Relaxed structures: I-42d SiO2(101) on Immm CsS(011)

6 cells of SiO2(101) on 4 of CsS(011), with [1-1-1] along [3-11]; the film is strained by −4.0% and −4.3% in the plane and +0.9% along its normal. The learned potential PET-MAD placed the film on the substrate, for up to three pairs of terminations. DFT then relaxed up to 6 Å on each side of the interface, with the rest of the substrate held and the rest of the film rigid, and the same atoms of each slab alone.

The interface (32 Cs, 120 O, 32 S and 60 Si atoms), relaxed in r2SCAN+rVV10:
244
Lattice="-7.6976 5.7597 0 -5.1318 -11.5195 0 0 0 56" pbc="T T F"
Cs -5.136 -8.969 7.266
Cs -7.702 -3.21 7.266
Cs -2.57 -3.21 7.266
Cs -5.136 2.55 7.266
S -10.271 -5.458 7.769
S -5.139 -5.458 7.769
S -7.705 0.301 7.769
S -2.573 0.301 7.769
S -10.27 -4.126 9.415
S -5.139 -4.126 9.415
S -7.704 1.634 9.415
S -2.573 1.634 9.415
Cs -7.705 -6.41 9.918
Cs -10.271 -0.65 9.918
Cs -5.139 -0.65 9.918
Cs -7.705 5.11 9.918
Cs -10.264 -4.29 12.913
Cs -5.132 -4.29 12.913
Cs -7.698 1.47 12.913
Cs -2.566 1.47 12.913
S -7.698 -6.574 13.433
S -10.264 -0.815 13.433
S -5.132 -0.814 13.433
S -7.698 4.945 13.433
S -5.132 -10.994 15.057
S -7.698 -5.234 15.057
S -2.566 -5.234 15.057
S -5.132 0.526 15.057
Cs -10.264 -7.518 15.576
Cs -5.132 -7.518 15.576
Cs -7.698 -1.759 15.576
Cs -2.566 -1.759 15.576
Cs -5.132 -11.144 18.568
Cs -7.698 -5.384 18.568
Cs -2.566 -5.384 18.568
Cs -5.132 0.376 18.568
S -10.264 -7.668 19.087
S -5.132 -7.668 19.087
S -7.698 -1.909 19.087
S -2.566 -1.909 19.087
S -10.264 -6.328 20.712
S -5.132 -6.328 20.712
S -7.698 -0.569 20.712
S -2.566 -0.569 20.712
Cs -7.698 -8.613 21.231
Cs -10.264 -2.853 21.231
Cs -5.132 -2.853 21.231
Cs -7.698 2.907 21.231
S -5.177 -9.602 23.722
Cs -10.531 -6.273 24.126
Cs -2.27 -0.54 24.082
S -6.824 -8.618 24.606
S -7.71 2.64 24.603
Cs -3.988 -6.871 24.914
Cs -7.53 -0.67 25.53
S -7.673 3.986 26.222
S -4.6 -1.811 26.429
S -9.579 -3.563 26.502
Cs -4.92 1.943 26.649
Cs -7.118 -6.062 26.887
Cs -2.321 -4.182 27.103
Cs -5.411 -10.087 27.295
S -8.051 -3.036 27.839
S -3.333 -1.137 27.931
O -4.314 -6.367 27.966
O -7.255 1.108 28.109
O -8.026 -8.214 28.31
Si -4.487 -6.615 29.497
Si -7.67 0.935 29.59
Si -8.547 -8.527 29.739
O -4.811 -3.275 29.66
Si -4.172 -1.8 29.746
O -4.957 -8.193 29.808
O -9.274 -5.129 29.761
Si -8.565 -3.664 29.785
O -4.05 1.478 29.805
O -8.118 4.447 29.837
O -8.298 -0.542 29.85
O -8.94 1.911 30.173
O -5.651 -5.696 30.254
O -9.754 -7.602 30.388
O -3.205 -6.256 30.477
O -5.19 -0.792 30.481
O -9.602 -2.711 30.575
Si -1.397 -2.357 30.611
Si -5.68 -4.158 30.719
O -7.215 -3.664 30.688
O -2.893 -1.865 30.794
Si -9.458 -1.113 30.792
Si -5.075 0.791 30.824
O -6.58 1.346 30.756
O -5.946 -10.484 30.88
Si -5.884 -8.829 30.945
O -7.414 -8.387 30.924
Si -9.8 -6.106 30.922
Si -7.737 5.431 31.061
O -11.356 -5.839 31.372
O -5.065 -3.828 32.208
O -8.413 4.108 32.171
O -9.052 -5.74 32.315
O -8.921 -0.791 32.292
O -4.484 1.054 32.312
O -5.244 -8.466 32.376
Si -5.802 -8.811 33.833
Si -9.639 -5.94 33.807
Si -5.39 -4.031 33.778
O -1.664 -3.58 33.83
Si -1.105 -2.08 33.809
Si -9.238 -1.149 33.81
Si -4.953 0.771 33.811
O -6.343 -10.341 33.877
O -10.234 -7.437 33.874
O -5.913 -5.544 33.904
O -9.763 -2.664 33.898
O -5.493 -0.737 33.893
O -6.966 -7.836 34.34
O -2.689 -5.916 34.34
O -10.815 -4.956 34.34
O -6.538 -3.036 34.34
O -2.262 -1.116 34.34
O -6.11 1.763 34.34
O -4.567 -8.615 34.817
O -8.416 -5.735 34.817
O -4.139 -3.815 34.817
O -7.988 -0.936 34.817
O -3.712 0.984 34.817
O -7.56 3.864 34.817
Si -6.92 -6.316 34.878
Si -2.643 -4.396 34.878
Si -10.768 -3.436 34.878
Si -6.492 -1.517 34.878
Si -2.215 0.403 34.878
Si -6.064 3.283 34.878
O -6.391 -6.16 36.392
O -2.115 -4.24 36.392
O -10.24 -3.28 36.392
O -5.963 -1.36 36.392
O -1.687 0.56 36.392
O -5.536 3.439 36.392
Si -6.864 -6.446 37.907
Si -2.588 -4.526 37.907
Si -10.713 -3.566 37.907
Si -6.436 -1.646 37.907
Si -2.16 0.274 37.907
Si -6.009 3.154 37.907
O -7.428 -7.949 37.971
O -3.151 -6.029 37.971
O -11.277 -5.069 37.971
O -7 -3.149 37.971
O -2.724 -1.229 37.971
O -6.572 1.65 37.971
O -4.176 -8.339 38.437
O -8.024 -5.46 38.437
O -3.748 -3.54 38.437
O -7.597 -0.66 38.437
O -3.32 1.26 38.437
O -7.169 4.14 38.437
O -5.626 -6.239 38.914
O -9.475 -3.359 38.914
O -5.198 -1.439 38.914
O -0.922 0.481 38.914
O -9.047 1.441 38.914
O -4.77 3.361 38.914
Si -8.406 -8.74 38.975
Si -4.129 -6.82 38.975
Si -12.255 -5.86 38.975
Si -7.978 -3.94 38.975
Si -3.702 -2.02 38.975
Si -7.551 0.86 38.975
O -7.877 -8.583 40.49
O -3.601 -6.663 40.49
O -11.726 -5.703 40.49
O -7.45 -3.783 40.49
O -3.173 -1.864 40.49
O -7.022 1.016 40.49
Si -8.351 -8.869 42.004
Si -4.074 -6.949 42.004
Si -12.199 -5.989 42.004
Si -7.923 -4.069 42.004
Si -3.646 -2.149 42.004
Si -7.495 0.731 42.004
O -4.638 -8.452 42.068
O -8.486 -5.573 42.068
O -4.21 -3.653 42.068
O -8.059 -0.773 42.068
O -3.782 1.147 42.068
O -7.631 4.027 42.068
O -5.662 -10.763 42.535
O -9.511 -7.883 42.535
O -5.234 -5.963 42.535
O -9.083 -3.083 42.535
O -4.807 -1.163 42.535
O -8.656 1.717 42.535
O -7.112 -8.662 43.011
O -10.961 -5.782 43.011
O -6.684 -3.862 43.011
O -2.408 -1.942 43.011
O -10.533 -0.982 43.011
O -6.257 0.938 43.011
Si -5.616 -9.243 43.072
Si -9.465 -6.363 43.072
Si -5.188 -4.443 43.072
Si -9.037 -1.563 43.072
Si -4.761 0.357 43.072
Si -8.609 3.237 43.072
O -5.078 -9.126 44.607
O -8.942 -6.239 44.59
O -4.666 -4.319 44.59
O -8.499 -1.446 44.607
O -4.223 0.474 44.607
O -8.087 3.361 44.59
Si -5.689 -9.28 46.095
Si -9.364 -6.66 46.096
O -5.763 -6.175 46.134
Si -5.088 -4.74 46.096
Si -9.11 -1.6 46.095
Si -4.834 0.32 46.095
O -9.184 1.505 46.134
Si -8.509 2.94 46.096
O -4.908 3.425 46.134
O -9.499 -3.202 46.204
O -5.223 -1.282 46.204
O -0.946 0.638 46.204
O -10.625 -5.615 46.521
O -6.349 -3.695 46.521
O -2.072 -1.775 46.521
O -6.89 -8.399 46.571
Si -10.723 -4.073 46.609
Si -6.446 -2.154 46.609
O -10.311 -0.719 46.571
Si -2.17 -0.234 46.609
O -6.035 1.201 46.571
O -4.366 -9.171 47.072
O -8.207 -6.278 47.117
O -3.931 -4.359 47.117
O -7.787 -1.492 47.072
O -3.51 0.428 47.072
O -7.352 3.321 47.117
Si -6.692 -6.893 47.339
Si -2.416 -4.973 47.339
Si -5.837 2.707 47.339
O -6.046 -6.917 48.727
O -9.467 0.763 48.727
O -5.19 2.683 48.727

The strained slab of I-42d SiO2(101) alone (120 O and 60 Si atoms), relaxed in r2SCAN+rVV10:
180
Lattice="-7.6976 5.7597 0 -5.1318 -11.5195 0 0 0 33.6" pbc="T T F"
O -9.354 -8.087 7.19
O -5.077 -6.167 7.189
O -8.499 1.512 7.189
O -9.805 -5.586 8.235
O -5.527 -3.666 8.234
O -1.251 -1.746 8.234
Si -8.415 -8.885 8.309
O -6.822 -8.707 8.332
O -4.31 -8.577 8.33
Si -4.138 -6.965 8.309
O -10.244 -1.026 8.333
O -7.733 -0.897 8.33
Si -7.559 0.715 8.308
O -5.967 0.892 8.331
O -3.456 1.023 8.331
Si -10.05 -7.181 8.402
Si -5.774 -5.261 8.402
Si -1.497 -3.342 8.402
O -7.326 -5.402 8.763
O -3.048 -3.483 8.764
O -6.47 4.196 8.764
O -5.429 -10.901 9.111
Si -5.53 -9.289 9.116
O -8.852 -3.222 9.111
Si -8.952 -1.61 9.117
O -4.574 -1.302 9.111
Si -4.675 0.31 9.116
Si -8.766 -4.832 9.223
Si -4.488 -2.912 9.223
Si -7.91 4.768 9.223
O -9.115 -7.987 9.516
O -4.839 -6.067 9.516
O -8.259 1.612 9.516
O -5.435 -8.675 10.61
O -8.856 -0.995 10.61
O -4.58 0.925 10.61
O -9.129 -5.355 10.705
O -4.852 -3.436 10.705
O -8.274 4.244 10.705
Si -9.617 -5.892 12.145
Si -5.341 -3.972 12.145
Si -1.064 -2.052 12.145
Si -5.793 -8.825 12.169
O -10.201 -7.397 12.212
O -5.925 -5.477 12.212
O -1.648 -3.557 12.212
Si -9.214 -1.145 12.169
Si -4.938 0.775 12.169
O -6.325 -10.334 12.254
O -9.746 -2.655 12.254
O -5.47 -0.735 12.254
O -6.942 -7.821 12.694
O -2.665 -5.901 12.694
O -10.791 -4.941 12.694
O -6.514 -3.022 12.694
O -2.238 -1.102 12.694
O -6.087 1.778 12.694
O -4.543 -8.6 13.17
Si -6.896 -6.302 13.231
O -8.392 -5.721 13.17
Si -2.619 -4.382 13.231
O -4.116 -3.801 13.17
Si -10.744 -3.422 13.231
Si -6.468 -1.502 13.231
O -7.964 -0.921 13.17
Si -2.192 0.418 13.231
O -3.688 0.999 13.17
Si -6.04 3.298 13.231
O -7.537 3.879 13.17
O -6.367 -6.145 14.746
O -2.091 -4.225 14.746
O -10.216 -3.265 14.746
O -5.939 -1.346 14.746
O -1.663 0.575 14.746
O -5.512 3.454 14.746
O -7.404 -7.934 16.324
Si -6.84 -6.431 16.26
O -3.127 -6.014 16.324
O -11.253 -5.054 16.324
Si -2.564 -4.511 16.26
Si -10.689 -3.551 16.26
O -6.976 -3.135 16.324
Si -6.412 -1.631 16.26
O -2.7 -1.215 16.324
Si -2.136 0.289 16.26
O -6.549 1.665 16.324
Si -5.985 3.169 16.26
O -4.152 -8.325 16.791
O -8.001 -5.445 16.791
O -3.724 -3.525 16.791
O -7.573 -0.645 16.791
O -3.296 1.275 16.791
O -7.145 4.155 16.791
Si -8.382 -8.725 17.328
Si -4.106 -6.805 17.328
O -5.602 -6.224 17.267
Si -12.231 -5.845 17.328
Si -7.954 -3.925 17.328
O -9.451 -3.344 17.267
Si -3.678 -2.005 17.328
O -5.174 -1.424 17.267
O -0.898 0.496 17.267
Si -7.527 0.875 17.328
O -9.023 1.456 17.267
O -4.747 3.376 17.267
O -7.853 -8.568 18.843
O -3.577 -6.649 18.843
O -11.702 -5.689 18.843
O -7.426 -3.769 18.843
O -3.149 -1.849 18.843
O -6.998 1.031 18.843
Si -8.327 -8.854 20.357
O -4.614 -8.438 20.421
Si -4.05 -6.934 20.357
Si -12.175 -5.974 20.357
O -8.463 -5.558 20.421
Si -7.899 -4.054 20.357
O -4.186 -3.638 20.421
Si -3.623 -2.134 20.357
O -8.035 -0.758 20.421
Si -7.471 0.746 20.357
O -3.759 1.162 20.421
O -7.607 4.042 20.421
O -5.638 -10.748 20.888
O -9.487 -7.868 20.888
O -5.211 -5.948 20.888
O -9.059 -3.068 20.888
O -4.783 -1.148 20.888
O -8.632 1.732 20.888
Si -5.592 -9.228 21.425
O -7.088 -8.647 21.364
Si -9.441 -6.348 21.425
O -10.937 -5.767 21.364
Si -5.164 -4.428 21.425
O -6.661 -3.847 21.364
O -2.384 -1.927 21.364
Si -9.013 -1.548 21.425
O -10.509 -0.967 21.364
Si -4.737 0.372 21.425
O -6.233 0.953 21.364
Si -8.585 3.251 21.425
O -8.918 -6.224 22.943
O -4.642 -4.304 22.943
O -8.063 3.376 22.943
O -5.054 -9.111 22.961
O -8.475 -1.431 22.961
O -4.199 0.489 22.961
Si -5.665 -9.265 24.448
Si -9.34 -6.645 24.449
Si -5.064 -4.725 24.449
Si -9.087 -1.585 24.448
Si -4.81 0.335 24.448
Si -8.485 2.955 24.449
O -5.739 -6.16 24.487
O -9.161 1.52 24.487
O -4.884 3.439 24.487
O -9.476 -3.187 24.558
O -5.199 -1.267 24.558
O -0.923 0.653 24.558
O -6.866 -8.384 24.924
O -10.601 -5.6 24.875
O -6.325 -3.68 24.875
O -2.048 -1.76 24.875
O -10.287 -0.704 24.924
O -6.011 1.216 24.924
Si -10.699 -4.059 24.962
Si -6.422 -2.139 24.962
Si -2.146 -0.219 24.962
O -4.342 -9.157 25.426
O -7.763 -1.477 25.426
O -3.486 0.443 25.426
O -8.184 -6.264 25.471
O -3.907 -4.344 25.471
O -7.328 3.336 25.471
Si -6.668 -6.878 25.693
Si -2.392 -4.958 25.693
Si -5.813 2.721 25.693
O -6.022 -6.902 27.081
O -9.443 0.778 27.081
O -5.167 2.698 27.081

The interface (32 Cs, 120 O, 32 S and 60 Si atoms), relaxed in r2SCAN+rVV10:
244
Lattice="-7.6976 5.7597 0 -5.1318 -11.5195 0 0 0 56" pbc="T T F"
Cs -5.136 -8.969 6.845
Cs -7.702 -3.21 6.845
Cs -2.57 -3.21 6.845
Cs -5.136 2.55 6.845
S -10.271 -5.458 7.348
S -5.139 -5.458 7.348
S -7.705 0.301 7.348
S -2.573 0.301 7.348
S -10.27 -4.126 8.994
S -5.139 -4.126 8.994
S -7.704 1.634 8.994
S -2.573 1.634 8.994
Cs -7.705 -6.41 9.496
Cs -10.271 -0.65 9.496
Cs -5.139 -0.65 9.496
Cs -7.705 5.11 9.496
Cs -10.264 -4.29 12.491
Cs -5.132 -4.29 12.491
Cs -7.698 1.47 12.491
Cs -2.566 1.47 12.491
S -7.698 -6.574 13.011
S -10.264 -0.815 13.011
S -5.132 -0.814 13.011
S -7.698 4.945 13.011
S -5.132 -10.994 14.635
S -7.698 -5.234 14.635
S -2.566 -5.234 14.635
S -5.132 0.526 14.635
Cs -10.264 -7.518 15.155
Cs -5.132 -7.518 15.155
Cs -7.698 -1.759 15.155
Cs -2.566 -1.759 15.155
Cs -5.132 -11.144 18.146
Cs -7.698 -5.384 18.146
Cs -2.566 -5.384 18.146
Cs -5.132 0.376 18.146
S -10.264 -7.668 18.666
S -5.132 -7.668 18.666
S -7.698 -1.909 18.666
S -2.566 -1.909 18.666
S -10.264 -6.328 20.29
S -5.132 -6.328 20.29
S -7.698 -0.569 20.29
S -2.566 -0.569 20.29
Cs -7.698 -8.613 20.81
Cs -10.264 -2.853 20.81
Cs -5.132 -2.853 20.81
Cs -7.698 2.907 20.81
Cs -10.849 -6.494 23.646
Cs -3.346 -1.088 23.672
S -3.457 2.084 23.897
S -7.729 -7.565 24.286
Cs -4.716 -6.151 24.31
S -10.617 -3.197 24.327
S -8.722 2.255 24.352
Cs -8.017 -1.334 25.274
S -0.855 -1.817 25.629
Cs -5.883 -9.91 25.941
S -10.111 -3.998 26.211
Cs -5.674 2.39 26.343
S -5.86 -3.425 27.006
S -4.688 -1.722 27.133
Cs -2.534 -4.279 27.293
Cs -7.756 -6.109 27.371
O -4.373 -6.857 27.686
O -7.432 0.589 27.69
O -8.162 -8.954 27.898
O -8.609 -1.46 28.947
O -5.134 -9.175 29.02
Si -4.446 -7.653 28.987
Si -7.559 -0.17 29.012
O -4.146 0.346 29.043
Si -4.815 -1.105 29.12
Si -3.424 1.788 29.162
O -6.3 -0.896 29.744
O -10.852 -2.323 29.968
Si -9.289 -2.309 30.058
Si -5.761 -9.987 30.202
O -5.281 -6.889 30.246
O -2.177 1.319 30.171
O -4.197 -2.129 30.287
O -8.229 0.709 30.284
O -4.272 2.691 30.282
O -8.699 -3.736 30.521
O -5.076 -11.375 30.656
O -9.147 -1.307 31.724
O -5.693 -8.965 31.789
Si -5.25 -7.282 31.777
O -5.265 -4.094 31.84
Si -4.663 -2.577 31.761
Si -8.522 0.32 31.784
Si -4.394 2.29 31.815
O -9.6 -5.943 31.864
O -4.828 0.743 31.932
O -8.628 3.64 31.881
Si -9.035 -4.443 31.952
Si -0.437 -0.598 32.025
O -5.779 -1.649 32.488
O -9.645 1.248 32.469
O -5.496 3.231 32.532
O -6.336 -6.421 32.588
O -10.198 -3.543 32.65
O -8.181 -8.99 32.74
O -3.914 -7.132 32.693
O -1.635 0.286 32.678
O -3.413 -2.433 32.783
O -7.315 0.356 32.833
Si -10.528 -6.741 32.94
Si -6.223 -4.825 32.917
O -7.74 -4.288 32.885
Si -1.907 -2.941 32.896
Si -10.149 -1.971 32.949
Si -5.768 -0.102 32.915
Si -6.757 -9.658 32.968
O -12.034 -6.194 33.039
O -6.082 -9.372 34.404
O -9.931 -6.492 34.404
O -5.654 -4.572 34.404
O -1.378 -2.652 34.404
O -9.503 -1.692 34.404
O -5.227 0.228 34.404
Si -6.555 -9.657 35.918
Si -10.404 -6.777 35.918
Si -6.128 -4.857 35.918
Si -1.851 -2.938 35.918
Si -9.976 -1.978 35.918
Si -5.7 -0.058 35.918
O -6.691 -6.361 35.982
O -2.415 -4.441 35.982
O -10.54 -3.481 35.982
O -6.263 -1.561 35.982
O -1.987 0.359 35.982
O -5.836 3.239 35.982
O -7.715 -8.671 36.449
O -3.439 -6.751 36.449
O -11.564 -5.791 36.449
O -7.288 -3.871 36.449
O -3.011 -1.951 36.449
O -6.86 0.928 36.449
O -5.317 -9.45 36.925
O -9.166 -6.57 36.925
O -4.889 -4.651 36.925
O -8.738 -1.771 36.925
O -4.462 0.149 36.925
O -8.31 3.029 36.925
Si -7.669 -7.151 36.986
Si -3.393 -5.231 36.986
Si -11.518 -4.272 36.986
Si -7.242 -2.352 36.986
Si -2.965 -0.432 36.986
Si -6.814 2.448 36.986
O -7.141 -6.995 38.501
O -2.864 -5.075 38.501
O -10.989 -4.115 38.501
O -6.713 -2.195 38.501
O -2.437 -0.275 38.501
O -6.285 2.604 38.501
Si -7.614 -7.281 40.015
Si -3.337 -5.361 40.015
Si -11.463 -4.401 40.015
Si -7.186 -2.481 40.015
Si -2.91 -0.561 40.015
Si -6.758 2.319 40.015
O -8.178 -8.784 40.079
O -3.901 -6.864 40.079
O -12.026 -5.904 40.079
O -7.75 -3.984 40.079
O -3.473 -2.065 40.079
O -7.322 0.815 40.079
O -4.925 -9.174 40.546
O -8.774 -6.295 40.546
O -4.498 -4.375 40.546
O -8.347 -1.495 40.546
O -4.07 0.425 40.546
O -7.919 3.305 40.546
O -6.375 -7.074 41.022
O -10.224 -4.194 41.022
O -5.948 -2.274 41.022
O -1.671 -0.354 41.022
O -9.797 0.606 41.022
O -5.52 2.526 41.022
Si -4.879 -7.655 41.083
Si -8.728 -4.775 41.083
Si -4.452 -2.855 41.083
Si -8.3 0.025 41.083
Si -4.024 1.945 41.083
Si -7.873 4.825 41.083
O -4.351 -7.498 42.598
O -8.199 -4.619 42.598
O -3.923 -2.699 42.598
O -7.772 0.181 42.598
O -3.495 2.101 42.598
O -7.344 4.981 42.598
Si -5.068 -7.732 44.02
Si -8.489 -0.052 44.02
Si -4.213 1.868 44.02
O -9.427 -6.296 44.139
Si -8.811 -4.821 44.063
O -5.15 -4.376 44.139
Si -4.535 -2.901 44.063
O -8.572 3.304 44.139
Si -7.956 4.778 44.063
O -5.69 -9.193 44.184
O -9.111 -1.513 44.184
O -4.835 0.407 44.184
O -6.214 -6.654 44.338
O -10.074 -3.841 44.338
O -5.798 -1.921 44.338
O -1.521 -0.001 44.338
O -9.635 1.026 44.338
O -5.359 2.946 44.338
Si -10.397 -7.135 45.086
Si -6.121 -5.215 45.086
Si -1.844 -3.295 45.086
Si -6.585 -10.13 45.159
O -3.889 -7.499 45.238
O -7.608 -4.609 45.157
O -3.332 -2.689 45.157
Si -10.006 -2.45 45.159
Si -5.729 -0.53 45.159
O -7.31 0.181 45.238
O -3.034 2.101 45.238
O -6.753 4.991 45.157
O -9.605 -7.348 46.499
O -5.329 -5.428 46.499
O -8.75 2.251 46.499
O -6.099 -10.393 46.636
O -9.52 -2.714 46.636
O -5.244 -0.794 46.636
Si -4.733 -6.872 46.924
Si -8.154 0.808 46.924
Si -3.877 2.728 46.924
O -5.936 -7.882 47.001
O -9.357 -0.202 47.001
O -5.081 1.718 47.001
Si -6.181 -9.283 47.901
O -7.821 -9.071 47.924
O -3.544 -7.151 47.924
Si -9.602 -1.604 47.901
Si -5.325 0.316 47.901
O -6.966 0.529 47.924
O -5.328 -9.512 49.135
O -8.749 -1.832 49.135
O -4.472 0.088 49.135

The strained slab of I-42d SiO2(101) alone (120 O and 60 Si atoms), relaxed in r2SCAN+rVV10:
180
Lattice="-7.6976 5.7597 0 -5.1318 -11.5195 0 0 0 34.56" pbc="T T F"
O -8.085 -8.862 6.683
O -3.811 -6.938 6.678
O -7.229 0.739 6.686
O -5.009 -9.215 7.889
Si -4.265 -7.704 7.894
O -8.433 -1.535 7.886
Si -7.684 -0.027 7.9
O -4.155 0.383 7.889
Si -3.408 1.893 7.898
Si -5.762 -10.042 8.964
O -10.746 -2.465 8.987
Si -9.184 -2.362 8.963
O -6.47 -0.552 8.993
Si -4.907 -0.444 8.965
O -2.192 1.37 8.991
O -5.162 -6.939 9.118
O -8.584 0.744 9.119
O -4.308 2.661 9.119
O -5.147 -11.45 9.478
O -8.57 -3.77 9.476
O -4.291 -1.851 9.478
Si -5.188 -7.353 10.631
Si -8.609 0.328 10.631
Si -4.333 2.247 10.631
O -5.653 -9.018 10.655
O -9.625 -6.014 10.714
O -5.348 -4.096 10.714
O -1.072 -2.175 10.714
O -9.075 -1.336 10.654
O -4.799 0.583 10.654
Si -9.028 -4.521 10.839
Si -4.751 -2.603 10.841
Si -0.475 -0.682 10.841
O -6.283 -6.498 11.454
O -9.705 1.182 11.453
O -5.428 3.103 11.453
O -8.158 -9.107 11.588
O -3.881 -7.188 11.586
O -10.163 -3.604 11.559
O -5.886 -1.685 11.561
O -1.61 0.235 11.561
O -7.302 0.493 11.588
Si -6.693 -9.703 11.807
Si -10.517 -6.833 11.798
Si -6.241 -4.914 11.798
O -7.773 -4.451 11.841
Si -1.964 -2.994 11.799
O -3.497 -2.531 11.844
Si -10.114 -2.024 11.807
Si -5.838 -0.104 11.807
O -6.918 5.149 11.843
O -6.069 -9.366 13.258
O -9.918 -6.486 13.258
O -5.641 -4.567 13.258
O -1.365 -2.647 13.258
O -9.49 -1.687 13.258
O -5.213 0.233 13.258
Si -6.542 -9.652 14.772
Si -10.391 -6.772 14.772
O -6.678 -6.356 14.837
Si -6.114 -4.852 14.772
O -2.401 -4.436 14.837
O -10.527 -3.476 14.837
Si -1.838 -2.932 14.772
Si -9.963 -1.972 14.772
O -6.25 -1.556 14.837
Si -5.687 -0.052 14.772
O -1.974 0.364 14.837
O -5.823 3.244 14.837
O -7.702 -8.666 15.303
O -3.426 -6.746 15.303
O -11.551 -5.786 15.303
O -7.275 -3.866 15.303
O -2.998 -1.946 15.303
O -6.847 0.934 15.303
O -5.304 -9.445 15.779
Si -7.656 -7.146 15.841
O -9.152 -6.565 15.779
Si -3.38 -5.226 15.841
O -4.876 -4.645 15.779
Si -11.505 -4.266 15.841
Si -7.228 -2.346 15.841
O -8.725 -1.765 15.779
Si -2.952 -0.426 15.841
O -4.448 0.155 15.779
Si -6.801 2.454 15.841
O -8.297 3.035 15.779
O -7.128 -6.99 17.355
O -2.851 -5.07 17.355
O -10.976 -4.11 17.355
O -6.7 -2.19 17.355
O -2.423 -0.27 17.355
O -6.272 2.61 17.355
O -8.164 -8.779 18.934
Si -7.601 -7.275 18.869
O -3.888 -6.859 18.934
O -12.013 -5.899 18.934
Si -3.324 -5.355 18.869
Si -11.45 -4.395 18.869
O -7.737 -3.979 18.934
Si -7.173 -2.475 18.869
O -3.46 -2.059 18.934
Si -2.897 -0.555 18.869
O -7.309 0.821 18.934
Si -6.745 2.324 18.869
O -4.912 -9.169 19.4
O -8.761 -6.289 19.4
O -4.485 -4.369 19.4
O -8.333 -1.489 19.4
O -4.057 0.431 19.4
O -7.906 3.31 19.4
Si -4.866 -7.649 19.938
O -6.362 -7.068 19.876
Si -8.715 -4.769 19.938
O -10.211 -4.188 19.876
Si -4.438 -2.85 19.938
O -5.935 -2.268 19.876
O -1.658 -0.349 19.876
Si -8.287 0.03 19.938
O -9.784 0.611 19.876
Si -4.011 1.95 19.938
O -5.507 2.531 19.876
Si -7.859 4.83 19.938
O -4.337 -7.493 21.452
O -8.186 -4.613 21.452
O -3.91 -2.693 21.452
O -7.759 0.187 21.452
O -3.482 2.107 21.452
O -7.331 4.986 21.452
Si -5.055 -7.727 22.874
Si -8.798 -4.816 22.917
Si -4.521 -2.896 22.917
Si -8.476 -0.047 22.874
Si -4.2 1.873 22.874
Si -7.943 4.784 22.917
O -5.677 -9.187 23.038
O -9.414 -6.291 22.994
O -5.137 -4.371 22.994
O -9.098 -1.508 23.038
O -4.822 0.412 23.038
O -8.558 3.309 22.994
O -6.201 -6.648 23.192
O -10.061 -3.835 23.192
O -5.784 -1.915 23.192
O -1.508 0.004 23.192
O -9.622 1.032 23.192
O -5.346 2.951 23.192
Si -10.384 -7.129 23.941
Si -6.107 -5.209 23.941
Si -1.831 -3.289 23.941
Si -6.571 -10.124 24.014
O -7.595 -4.603 24.012
O -3.318 -2.683 24.012
Si -9.992 -2.445 24.014
Si -5.716 -0.525 24.014
O -6.739 4.997 24.012
O -3.876 -7.494 24.092
O -7.297 0.186 24.092
O -3.021 2.106 24.092
O -9.592 -7.343 25.354
O -5.315 -5.423 25.354
O -8.736 2.257 25.354
O -6.086 -10.388 25.49
O -9.507 -2.708 25.49
O -5.231 -0.788 25.49
Si -4.719 -6.867 25.778
Si -8.14 0.813 25.778
Si -3.864 2.733 25.778
O -5.923 -7.876 25.855
O -9.344 -0.197 25.855
O -5.068 1.723 25.855
Si -6.167 -9.278 26.755
O -7.808 -9.065 26.778
O -3.531 -7.146 26.778
Si -9.589 -1.598 26.755
Si -5.312 0.322 26.755
O -6.952 0.534 26.778
O -5.314 -9.506 27.989
O -8.736 -1.827 27.989
O -4.459 0.093 27.989
